Relaxed structures: Sr0.5Ca0.5TiO3/KTaO3 on KTa0.5Sb0.5O3(001)

Each layer is strained to the substrate's lattice, and an alloy is one ordered cell. In a superlattice, the layers' middles were held while the interfaces relaxed.

A superlattice of the two layers (Ca6K11O72Sr7Ta11Ti13), relaxed in r2SCAN:
120
Lattice="5.625 0 0 0 5.625 0 0 0 46.6528" pbc="T T T"
Ta 5.618 0.056 0.06
Ti 2.83 2.912 0.059
O 4.183 4.219 0.115
O 0.057 0.025 2.012
K 2.813 0.028 2.006
O 2.763 2.781 2.006
K 5.624 2.833 1.999
Ta 0.002 0.016 4.026
O 1.404 1.406 4.029
O 4.222 1.405 3.992
Ta 2.807 2.825 3.975
O 1.405 4.223 4.007
O 4.221 4.224 3.974
K 2.813 0.003 5.997
O 2.82 2.817 5.997
K 5.623 2.817 5.996
O 5.617 5.621 5.998
Ta 0 0 7.99
O 1.406 1.406 7.99
O 4.219 1.406 7.99
Ta 2.812 2.812 7.99
O 1.406 4.219 7.99
O 4.219 4.219 7.99
O 0 0 9.987
K 2.812 0 9.987
K 0 2.813 9.987
O 2.812 2.813 9.987
Ta 0 0 11.985
O 1.406 1.406 11.985
O 4.219 1.406 11.985
Ta 2.812 2.812 11.985
O 1.406 4.219 11.985
O 4.219 4.219 11.985
O 0 0 13.982
K 2.813 0 13.982
K 0 2.812 13.982
O 2.813 2.812 13.982
O 1.405 1.404 15.964
O 4.218 1.404 15.979
Ta 2.812 2.807 15.973
O 1.405 4.216 15.971
O 4.219 4.216 15.985
Ta 0.003 5.621 15.974
K 2.813 5.613 17.95
O 0.023 0.011 17.966
K 0.002 2.801 17.963
O 2.786 2.801 17.966
O 4.203 4.233 19.917
O 1.431 1.38 20.04
O 4.205 1.388 19.961
Ta 2.824 2.776 19.97
O 1.428 4.238 20.004
Ta 0 5.587 19.97
O 2.895 2.889 21.909
O 5.513 5.591 21.914
K 0.004 2.764 22.005
Sr 2.838 5.532 22.04
O 1.507 1.351 23.717
Ti 2.803 2.651 23.906
O 1.407 4.236 23.872
Ti 0.03 5.482 23.915
O 4.233 1.455 24.006
O 4.241 4.264 24.074
Ca 0.045 2.706 25.713
O 0.229 0.182 25.786
O 2.497 2.697 25.792
Sr 2.814 5.585 25.767
O 4.374 3.993 27.362
O 4.081 1.221 27.583
Ti 5.622 0.148 27.701
Ti 2.873 2.944 27.672
O 1.577 4.324 27.805
O 1.199 1.533 27.978
Sr 2.799 0.113 29.584
O 3.165 2.883 29.576
Ca 0.025 2.998 29.574
O 5.345 5.393 29.572
O 1.292 1.523 31.167
O 1.492 4.306 31.333
Ti 0 0 31.465
Ti 2.812 2.812 31.465
O 4.133 1.319 31.597
O 4.333 4.102 31.762
O 0.278 0.189 33.363
O 2.464 2.718 33.363
Ca 5.616 2.691 33.363
Sr 2.825 5.565 33.363
O 4.333 4.102 34.964
O 4.133 1.319 35.13
Ti 0 0 35.262
Ti 2.812 2.812 35.262
O 1.492 4.306 35.394
O 1.292 1.523 35.559
Sr 2.8 0.06 37.16
Ca 0.009 2.934 37.16
O 3.161 2.907 37.16
O 5.347 5.436 37.16
O 1.204 1.534 38.754
O 1.496 4.362 38.94
Ti 0.129 0.021 39.028
Ti 2.961 2.787 39.088
O 4.045 1.266 39.178
O 4.349 4.011 39.369
O 0.236 0.234 40.958
Ca 0.059 2.631 40.972
O 2.456 2.724 40.956
Sr 2.872 5.481 40.962
O 4.439 4.062 42.575
O 4.033 1.279 42.782
Ti 0.022 5.464 42.818
Ti 2.76 2.661 42.882
O 1.553 4.406 42.922
O 1.232 1.623 43.158
O 5.426 5.431 44.745
O 3.069 2.937 44.759
Ca 5.534 2.86 44.791
Sr 2.813 5.623 44.776
O 1.387 1.387 46.457
O 4.233 1.411 46.616
O 1.377 4.169 46.552
